Relaxed structures: P6/mmm YGa2(10-11) on P-3m1 Cs2PtC2(10-10)

5 cells of YGa2(10-11) on 4 of Cs2PtC2(10-10), with [10-1-2] along [1-210]; the film is strained by +3.1% and −0.1% in the plane and −0.6% along its normal. The learned potential PET-MAD placed the film on the substrate, for up to three pairs of terminations. DFT then relaxed up to 6 Å on each side of the interface, with the rest of the substrate held and the rest of the film rigid, and the same atoms of each slab alone.

The interface (40 C, 40 Cs, 50 Ga, 20 Pt and 25 Y atoms), relaxed in r2SCAN+rVV10:
175
Lattice="0 11.2763 0 -10.3974 -5.6382 0 0 0 51.2" pbc="T T F"
Cs -6.789 -2.799 6.762
Cs -6.789 2.84 6.762
Cs -1.591 2.84 6.762
Cs -1.591 8.478 6.762
Pt -10.108 0.009 8.323
C -8.142 0.009 8.334
Pt -4.909 0.01 8.323
C -2.943 0.009 8.334
Pt -10.108 5.648 8.323
C -8.142 5.647 8.334
Pt -4.909 5.648 8.323
C -2.943 5.647 8.334
C -6.875 0.014 8.354
C -1.677 0.014 8.354
C -6.875 5.652 8.354
C -1.677 5.652 8.354
Cs -8.965 -2.815 10.008
Cs -8.965 2.823 10.008
Cs -3.767 2.823 10.008
Cs -3.767 8.461 10.008
Cs -6.638 0 11.577
Cs -1.439 0 11.577
Cs -6.638 5.638 11.577
Cs -1.439 5.638 11.577
C -8.433 -2.819 13.204
C -7.163 -2.819 13.204
Pt -5.199 -2.819 13.204
C -8.433 2.819 13.204
C -7.163 2.819 13.204
Pt -5.199 2.819 13.204
C -3.234 2.819 13.204
C -1.965 2.819 13.204
Pt 0 2.819 13.204
C -3.234 8.457 13.204
C -1.965 8.457 13.204
Pt 0 8.457 13.204
Cs -8.958 0 14.832
Cs -3.76 0 14.832
Cs -8.958 5.638 14.832
Cs -3.76 5.638 14.832
Cs -6.638 -2.819 16.459
Cs -6.638 2.819 16.459
Cs -1.439 2.819 16.459
Cs -1.439 8.457 16.459
C -8.433 0 18.087
C -7.163 0 18.087
Pt -5.199 0 18.087
C -3.234 0 18.087
C -1.965 0 18.087
Pt 0 0 18.087
C -8.433 5.638 18.087
C -7.163 5.638 18.087
Pt -5.199 5.638 18.087
C -3.234 5.638 18.087
C -1.965 5.638 18.087
Pt 0 5.638 18.087
Cs -8.958 -2.819 19.715
Cs -8.958 2.819 19.715
Cs -3.76 2.819 19.715
Cs -3.76 8.457 19.715
Cs -6.638 0 21.342
Cs -1.439 0 21.342
Cs -6.638 5.638 21.342
Cs -1.439 5.638 21.342
C -8.433 -2.819 22.97
C -7.163 -2.819 22.97
Pt -5.199 -2.819 22.97
C -8.433 2.819 22.97
C -7.163 2.819 22.97
Pt -5.199 2.819 22.97
C -3.234 2.819 22.97
C -1.965 2.819 22.97
Pt 0 2.819 22.97
C -3.234 8.457 22.97
C -1.965 8.457 22.97
Pt 0 8.457 22.97
Cs -8.976 0.005 24.595
Cs -3.775 -0.007 24.61
Cs -8.97 5.638 24.601
Cs -3.766 5.65 24.591
Cs -6.638 2.823 26.224
Cs -1.483 2.821 26.23
Cs -6.709 -2.81 26.267
Cs -1.447 8.468 26.271
C -8.501 -0.004 27.835
Pt -0.07 0.029 27.844
C -7.231 5.64 27.849
Pt -5.268 5.629 27.817
C -3.302 5.631 27.818
C -2.032 5.631 27.84
Pt -0.069 5.624 27.829
C -8.502 5.656 27.837
C -7.23 0.013 27.862
Pt -5.269 0.027 27.852
C -3.304 0.024 27.86
C -2.033 0.023 27.874
Cs -9.105 -2.805 29.614
Cs -8.744 2.822 29.575
Cs -3.665 2.847 29.611
Cs -3.831 8.448 29.555
Ga -5.623 3.568 32.944
Ga -1.452 3.559 32.934
Ga -7.685 -2.032 32.998
Ga -9.781 3.622 33.026
Ga -3.531 9.286 33.061
Y -9.79 0.01 33.392
Y -5.628 0.038 33.36
Y -1.439 0.041 33.367
Y -3.526 5.636 33.401
Y -7.666 5.657 33.39
Ga -9.771 -3.206 33.623
Ga -7.704 2.428 33.61
Ga -3.539 2.434 33.627
Ga -5.613 8.061 33.582
Ga -1.462 8.059 33.585
Ga -9.771 -4.841 35.509
Ga -7.695 0.805 35.513
Ga -3.535 0.785 35.499
Ga -5.612 6.464 35.52
Ga -1.456 6.466 35.525
Y -7.701 -2.456 36.047
Y -5.621 3.186 36.032
Y -1.465 3.187 36.031
Y -9.779 3.179 36.055
Y -3.543 8.814 36.064
Ga -9.772 0.047 36.505
Ga -5.611 0.056 36.509
Ga -1.451 0.061 36.513
Ga -7.688 5.689 36.507
Ga -3.533 5.679 36.501
Ga -9.773 -1.607 38.256
Ga -5.614 -1.607 38.256
Ga -7.694 4.031 38.256
Ga -3.535 4.031 38.256
Ga -1.455 9.669 38.256
Y -9.774 -4.838 38.709
Y -7.694 0.8 38.709
Y -3.535 0.8 38.709
Y -5.614 6.439 38.709
Y -1.456 6.439 38.709
Ga -7.694 -2.431 39.161
Ga -9.773 3.207 39.161
Ga -5.614 3.207 39.161
Ga -1.455 3.207 39.161
Ga -3.535 8.845 39.161
Ga -7.698 -4.021 40.968
Ga -9.778 1.617 40.968
Ga -5.619 1.617 40.968
Ga -1.46 1.617 40.968
Ga -3.539 7.255 40.968
Y -9.774 -1.59 41.36
Y -5.615 -1.59 41.36
Y -7.695 4.048 41.36
Y -3.536 4.048 41.36
Y -1.456 9.687 41.36
Ga -9.778 -4.945 41.844
Ga -7.698 0.694 41.844
Ga -3.539 0.694 41.844
Ga -5.619 6.332 41.844
Ga -1.46 6.332 41.844
Ga -7.704 -0.861 43.814
Ga -3.545 -0.861 43.814
Ga -9.783 4.777 43.814
Ga -5.624 4.777 43.814
Ga -1.465 4.777 43.814
Y -7.705 -4.12 44.032
Y -9.785 1.518 44.032
Y -5.626 1.518 44.032
Y -1.467 1.518 44.032
Y -3.547 7.156 44.032
Ga -9.784 -2.052 44.413
Ga -5.624 -2.052 44.413
Ga -7.704 3.586 44.413
Ga -3.545 3.586 44.413
Ga -1.465 9.224 44.413

The strained slab of P6/mmm YGa2(10-11) alone (50 Ga and 25 Y atoms), relaxed in r2SCAN+rVV10:
75
Lattice="0 11.2763 0 -10.3974 -5.6382 0 0 0 25.6" pbc="T T F"
Ga -7.695 -2.051 7.063
Ga -9.774 3.586 7.062
Ga -5.615 3.587 7.063
Ga -1.456 3.587 7.063
Ga -3.535 9.224 7.062
Y -9.769 0.027 7.466
Y -5.609 0.027 7.466
Y -1.451 0.027 7.466
Y -7.69 5.665 7.466
Y -3.53 5.666 7.466
Ga -9.778 -3.182 7.744
Ga -7.698 2.457 7.745
Ga -3.54 2.456 7.744
Ga -5.619 8.095 7.745
Ga -1.46 8.094 7.744
Ga -9.775 -4.841 9.604
Ga -7.695 0.796 9.603
Ga -3.536 0.798 9.604
Ga -5.616 6.435 9.603
Ga -1.457 6.434 9.603
Y -7.708 -2.458 10.142
Y -9.786 3.181 10.142
Y -5.628 3.181 10.142
Y -1.468 3.181 10.142
Y -3.548 8.819 10.142
Ga -9.773 0.064 10.611
Ga -5.614 0.063 10.611
Ga -1.455 0.062 10.61
Ga -7.694 5.701 10.611
Ga -3.535 5.702 10.611
Ga -9.776 -1.606 12.351
Ga -5.617 -1.606 12.351
Ga -7.697 4.032 12.351
Ga -3.538 4.032 12.351
Ga -1.458 9.67 12.351
Y -9.777 -4.837 12.803
Y -7.697 0.801 12.803
Y -3.538 0.801 12.803
Y -5.618 6.439 12.803
Y -1.459 6.439 12.803
Ga -7.697 -2.43 13.256
Ga -9.776 3.208 13.256
Ga -5.617 3.208 13.256
Ga -1.458 3.208 13.256
Ga -3.538 8.846 13.256
Ga -7.701 -4.021 15.063
Ga -9.781 1.618 15.063
Ga -5.622 1.617 15.063
Ga -1.463 1.618 15.063
Ga -3.543 7.256 15.063
Y -9.777 -1.589 15.455
Y -5.618 -1.589 15.455
Y -7.698 4.049 15.455
Y -3.539 4.049 15.455
Y -1.459 9.687 15.455
Ga -9.781 -4.944 15.939
Ga -7.702 0.694 15.939
Ga -3.543 0.694 15.939
Ga -5.622 6.333 15.939
Ga -1.463 6.333 15.939
Ga -7.707 -0.86 17.909
Ga -3.548 -0.86 17.909
Ga -9.786 4.778 17.909
Ga -5.627 4.778 17.909
Ga -1.468 4.778 17.909
Y -7.709 -4.119 18.126
Y -9.788 1.519 18.126
Y -5.629 1.519 18.126
Y -1.47 1.519 18.126
Y -3.55 7.157 18.126
Ga -9.787 -2.051 18.508
Ga -5.628 -2.051 18.508
Ga -7.707 3.587 18.508
Ga -3.548 3.587 18.508
Ga -1.469 9.225 18.508
